Relaxed structures from a DFT study of NH2NH adsorbed on Mo(110) precovered with 8.0 O per nm²

They can include metastable forms and reference structures, such as a clean host or a free molecule. Learned potentials proposed many of the starting structures, and made any amorphous part.

A slab (H3Mo64N2O9), relaxed in rev-vdW-DF2 with the first 32 atoms held:
78
Lattice="10.9074 0 0 -3.6358 10.2836 0 0 0 22.5" pbc="T T F"
Mo 0 0 6
Mo 2.727 0 6
Mo 5.454 0 6
Mo 8.181 0 6
Mo -0.909 2.571 6
Mo 1.818 2.571 6
Mo 4.545 2.571 6
Mo 7.272 2.571 6
Mo -1.818 5.142 6
Mo 0.909 5.142 6
Mo 3.636 5.142 6
Mo 6.363 5.142 6
Mo -2.727 7.713 6
Mo 0 7.713 6
Mo 2.727 7.713 6
Mo 5.454 7.713 6
Mo 0.909 1.285 8.226
Mo 3.636 1.285 8.226
Mo 6.363 1.285 8.226
Mo 9.089 1.285 8.226
Mo 0 3.856 8.226
Mo 2.727 3.856 8.226
Mo 5.454 3.856 8.226
Mo 8.181 3.856 8.226
Mo -0.909 6.427 8.226
Mo 1.818 6.427 8.226
Mo 4.545 6.427 8.226
Mo 7.272 6.427 8.226
Mo -1.818 8.998 8.226
Mo 0.909 8.998 8.226
Mo 3.636 8.998 8.226
Mo 6.363 8.998 8.226
Mo 2.721 0.007 10.436
Mo 6.337 5.153 10.415
Mo -3.619 10.279 10.425
Mo 4.552 10.276 10.429
Mo 5.437 0.004 10.452
Mo 1.833 2.556 10.478
Mo 4.538 2.585 10.473
Mo 7.26 2.571 10.482
Mo 9.987 2.574 10.507
Mo 0.911 5.145 10.457
Mo 3.615 5.136 10.489
Mo 9.072 5.156 10.493
Mo -0.024 7.732 10.457
Mo 2.72 7.717 10.522
Mo 5.458 7.714 10.485
Mo 8.167 7.717 10.452
Mo 5.442 3.876 12.647
Mo 0.875 9.059 12.636
Mo 0.966 1.284 12.658
Mo 3.683 1.287 12.727
Mo 6.472 1.282 12.669
Mo 9.194 1.251 12.692
Mo -0.001 3.9 12.661
Mo 8.02 3.943 12.699
Mo 4.603 6.347 12.689
Mo -0.915 6.419 12.684
Mo 7.208 6.377 12.66
Mo 1.722 6.491 12.714
Mo -1.855 9.042 12.7
Mo 3.575 9.051 12.709
Mo 6.279 9.068 12.665
Mo 2.576 3.905 12.816
O -0.355 2.247 13.833
O 7.845 2.234 13.848
O -1.363 4.796 13.841
O -2.443 7.36 13.827
O 5.009 8.07 13.836
O 2.315 2.242 13.914
O 5.137 2.326 13.851
O 3.124 5.503 13.878
O 2.19 8.114 13.858
N 0.172 10.122 14.342
N -1.128 9.688 14.783
H 4.434 0.043 15.135
H 2.015 0.168 15.27
H -1.065 8.867 15.402

A slab (H3Mo64N2O9), relaxed in rev-vdW-DF2 with the first 32 atoms held:
78
Lattice="10.9074 0 0 -3.6358 10.2836 0 0 0 22.5" pbc="T T F"
Mo 0 0 6
Mo 2.727 0 6
Mo 5.454 0 6
Mo 8.181 0 6
Mo -0.909 2.571 6
Mo 1.818 2.571 6
Mo 4.545 2.571 6
Mo 7.272 2.571 6
Mo -1.818 5.142 6
Mo 0.909 5.142 6
Mo 3.636 5.142 6
Mo 6.363 5.142 6
Mo -2.727 7.713 6
Mo 0 7.713 6
Mo 2.727 7.713 6
Mo 5.454 7.713 6
Mo 0.909 1.285 8.226
Mo 3.636 1.285 8.226
Mo 6.363 1.285 8.226
Mo 9.089 1.285 8.226
Mo 0 3.856 8.226
Mo 2.727 3.856 8.226
Mo 5.454 3.856 8.226
Mo 8.181 3.856 8.226
Mo -0.909 6.427 8.226
Mo 1.818 6.427 8.226
Mo 4.545 6.427 8.226
Mo 7.272 6.427 8.226
Mo -1.818 8.998 8.226
Mo 0.909 8.998 8.226
Mo 3.636 8.998 8.226
Mo 6.363 8.998 8.226
Mo 0.013 0.007 10.421
Mo 5.428 0.025 10.431
Mo 6.315 5.156 10.439
Mo 5.448 7.727 10.446
Mo 4.538 10.278 10.437
Mo 1.815 2.575 10.481
Mo 4.539 2.591 10.489
Mo 7.257 2.573 10.479
Mo 9.981 2.58 10.506
Mo 3.628 5.139 10.454
Mo 0.88 5.164 10.468
Mo 9.041 5.157 10.482
Mo -0.03 7.742 10.494
Mo 2.718 7.723 10.487
Mo 8.163 7.712 10.465
Mo -0.903 10.28 10.482
Mo 1.736 6.433 12.585
Mo 7.181 6.441 12.634
Mo 3.557 9.053 12.591
Mo 6.312 9.129 12.642
Mo 0.962 1.33 12.677
Mo 3.678 1.275 12.741
Mo 6.445 1.318 12.663
Mo 9.184 1.303 12.682
Mo -0.066 3.924 12.677
Mo 2.572 3.898 12.716
Mo 5.388 3.906 12.667
Mo 8.008 3.978 12.719
Mo 0.979 9.038 12.742
Mo -1.951 9.115 12.734
Mo -0.978 6.443 12.761
Mo 4.441 6.421 12.773
O 7.824 2.274 13.835
O 4.996 8.095 13.794
O 2.308 2.245 13.911
O -0.373 2.276 13.858
O 5.144 2.278 13.859
O -1.402 4.804 13.898
O 4.001 4.842 13.894
O 0.498 7.341 13.873
O -2.502 7.39 13.859
N 0.203 10.137 14.37
N -1.071 9.604 14.781
H 4.412 0.15 15.172
H 2.046 0.006 15.345
H -0.945 8.727 15.31

A slab (H3Mo64N2O9), relaxed in rev-vdW-DF2 with the first 32 atoms held:
78
Lattice="10.9074 0 0 -3.6358 10.2836 0 0 0 22.5" pbc="T T F"
Mo 0 0 6
Mo 2.727 0 6
Mo 5.454 0 6
Mo 8.181 0 6
Mo -0.909 2.571 6
Mo 1.818 2.571 6
Mo 4.545 2.571 6
Mo 7.272 2.571 6
Mo -1.818 5.142 6
Mo 0.909 5.142 6
Mo 3.636 5.142 6
Mo 6.363 5.142 6
Mo -2.727 7.713 6
Mo 0 7.713 6
Mo 2.727 7.713 6
Mo 5.454 7.713 6
Mo 0.909 1.285 8.226
Mo 3.636 1.285 8.226
Mo 6.363 1.285 8.226
Mo 9.089 1.285 8.226
Mo 0 3.856 8.226
Mo 2.727 3.856 8.226
Mo 5.454 3.856 8.226
Mo 8.181 3.856 8.226
Mo -0.909 6.427 8.226
Mo 1.818 6.427 8.226
Mo 4.545 6.427 8.226
Mo 7.272 6.427 8.226
Mo -1.818 8.998 8.226
Mo 0.909 8.998 8.226
Mo 3.636 8.998 8.226
Mo 6.363 8.998 8.226
Mo 5.427 0.022 10.426
Mo 6.333 5.148 10.419
Mo -3.626 10.281 10.423
Mo 4.54 10.27 10.442
Mo 1.828 2.559 10.482
Mo 4.539 2.581 10.478
Mo 7.251 2.576 10.48
Mo 9.982 2.58 10.508
Mo 3.633 5.128 10.465
Mo 0.905 5.158 10.483
Mo 9.049 5.156 10.476
Mo -0.036 7.745 10.487
Mo 2.716 7.713 10.484
Mo 5.469 7.706 10.463
Mo 8.17 7.712 10.467
Mo -0.9 10.272 10.482
Mo 5.424 3.886 12.645
Mo 7.211 6.413 12.649
Mo 1.762 6.457 12.602
Mo 3.539 9.066 12.596
Mo 0.961 1.3 12.679
Mo 3.669 1.269 12.732
Mo 6.455 1.281 12.679
Mo 9.191 1.288 12.684
Mo -0.045 3.901 12.664
Mo 8.022 3.976 12.699
Mo 4.529 6.397 12.682
Mo 0.988 9.012 12.747
Mo -1.948 9.109 12.725
Mo 6.292 9.1 12.668
Mo 2.59 3.883 12.806
Mo -0.938 6.442 12.76
O 5.127 2.328 13.85
O 7.824 2.256 13.829
O 4.938 8.132 13.8
O 2.308 2.242 13.925
O -0.362 2.257 13.857
O -1.384 4.784 13.874
O 3.088 5.51 13.874
O 0.49 7.345 13.906
O -2.495 7.388 13.859
N 0.206 10.136 14.366
N -1.063 9.589 14.772
H 4.411 0.144 15.172
H -0.929 8.706 15.288
H -1.586 10.262 15.348

A slab (H3Mo64N2O9), relaxed in rev-vdW-DF2 with the first 32 atoms held:
78
Lattice="10.9074 0 0 -3.6358 10.2836 0 0 0 22.5" pbc="T T F"
Mo 0 0 6
Mo 2.727 0 6
Mo 5.454 0 6
Mo 8.181 0 6
Mo -0.909 2.571 6
Mo 1.818 2.571 6
Mo 4.545 2.571 6
Mo 7.272 2.571 6
Mo -1.818 5.142 6
Mo 0.909 5.142 6
Mo 3.636 5.142 6
Mo 6.363 5.142 6
Mo -2.727 7.713 6
Mo 0 7.713 6
Mo 2.727 7.713 6
Mo 5.454 7.713 6
Mo 0.909 1.285 8.226
Mo 3.636 1.285 8.226
Mo 6.363 1.285 8.226
Mo 9.089 1.285 8.226
Mo 0 3.856 8.226
Mo 2.727 3.856 8.226
Mo 5.454 3.856 8.226
Mo 8.181 3.856 8.226
Mo -0.909 6.427 8.226
Mo 1.818 6.427 8.226
Mo 4.545 6.427 8.226
Mo 7.272 6.427 8.226
Mo -1.818 8.998 8.226
Mo 0.909 8.998 8.226
Mo 3.636 8.998 8.226
Mo 6.363 8.998 8.226
Mo 2.727 0.002 10.398
Mo 6.37 5.152 10.444
Mo -3.628 10.27 10.419
Mo 1.807 10.269 10.432
Mo 4.548 10.281 10.416
Mo 1.804 2.549 10.471
Mo 7.261 2.53 10.473
Mo 4.537 2.57 10.492
Mo 9.992 2.554 10.491
Mo 3.624 5.145 10.485
Mo 9.079 5.123 10.502
Mo 0.916 5.155 10.475
Mo -2.717 7.715 10.491
Mo 0.009 7.705 10.482
Mo 2.752 7.721 10.482
Mo 5.453 7.725 10.485
Mo 5.509 3.89 12.641
Mo 0.823 9.052 12.58
Mo 1.039 1.24 12.665
Mo 3.753 1.274 12.681
Mo 6.506 1.267 12.671
Mo 9.218 1.264 12.669
Mo 0.091 3.89 12.724
Mo -0.878 6.414 12.721
Mo 4.605 6.362 12.712
Mo 7.27 6.398 12.688
Mo -1.862 9.02 12.66
Mo 3.555 9.031 12.665
Mo 6.283 9.015 12.667
Mo 2.64 3.911 12.754
Mo 8.091 3.91 12.753
Mo 1.767 6.436 12.773
O -0.312 2.203 13.844
O 5.137 2.309 13.813
O 4.907 8.053 13.84
O 7.683 8.078 13.833
O 2.407 2.226 13.874
O 7.877 2.233 13.871
O 3.2 5.437 13.928
O 8.597 5.461 13.932
O 2.118 8.202 13.858
N 0.382 6.139 14.403
N 0.23 4.774 14.822
H 0.423 6.798 15.193
H -0.654 4.652 15.339
H 1.022 4.447 15.394

A slab (H3Mo64N2O9), relaxed in rev-vdW-DF2 with the first 32 atoms held:
78
Lattice="10.9074 0 0 -3.6358 10.2836 0 0 0 22.5" pbc="T T F"
Mo 0 0 6
Mo 2.727 0 6
Mo 5.454 0 6
Mo 8.181 0 6
Mo -0.909 2.571 6
Mo 1.818 2.571 6
Mo 4.545 2.571 6
Mo 7.272 2.571 6
Mo -1.818 5.142 6
Mo 0.909 5.142 6
Mo 3.636 5.142 6
Mo 6.363 5.142 6
Mo -2.727 7.713 6
Mo 0 7.713 6
Mo 2.727 7.713 6
Mo 5.454 7.713 6
Mo 0.909 1.285 8.226
Mo 3.636 1.285 8.226
Mo 6.363 1.285 8.226
Mo 9.089 1.285 8.226
Mo 0 3.856 8.226
Mo 2.727 3.856 8.226
Mo 5.454 3.856 8.226
Mo 8.181 3.856 8.226
Mo -0.909 6.427 8.226
Mo 1.818 6.427 8.226
Mo 4.545 6.427 8.226
Mo 7.272 6.427 8.226
Mo -1.818 8.998 8.226
Mo 0.909 8.998 8.226
Mo 3.636 8.998 8.226
Mo 6.363 8.998 8.226
Mo 4.55 2.563 10.436
Mo 9.969 2.592 10.435
Mo 3.639 5.149 10.432
Mo -2.717 7.711 10.435
Mo 2.71 7.725 10.416
Mo 5.448 7.707 10.432
Mo 2.718 0.007 10.49
Mo 8.158 0.006 10.489
Mo 10.89 0.008 10.491
Mo 1.805 2.585 10.491
Mo 7.246 2.574 10.489
Mo 6.359 5.145 10.523
Mo 0.896 5.161 10.489
Mo 9.078 5.165 10.489
Mo 0.008 7.714 10.456
Mo 1.819 10.276 10.456
Mo 4.394 6.534 12.604
Mo 3.628 1.272 12.665
Mo 9.076 1.345 12.667
Mo 0.737 1.407 12.709
Mo -0.061 3.85 12.667
Mo 2.754 3.808 12.681
Mo 8.231 3.82 12.696
Mo 5.368 3.957 12.715
Mo 1.801 6.38 12.658
Mo 7.15 6.475 12.714
Mo -1.807 9.01 12.665
Mo 0.945 8.973 12.698
Mo 3.675 9.03 12.658
Mo 6.418 8.989 12.68
Mo 6.161 1.348 12.798
Mo -1.034 6.597 12.797
O 1.318 4.739 13.825
O -0.416 9.935 13.839
O 5.062 10.032 13.824
O 2.276 2.193 13.852
O 6.767 2.929 13.879
O 8.585 5.498 13.878
O 0.5 7.31 13.894
O 2.364 9.947 13.894
O -3.127 9.978 13.851
N 5.913 5.461 14.257
N 4.814 6.242 14.778
H 6.49 5.054 15.011
H 4.166 5.665 15.33
H 5.146 7.046 15.325
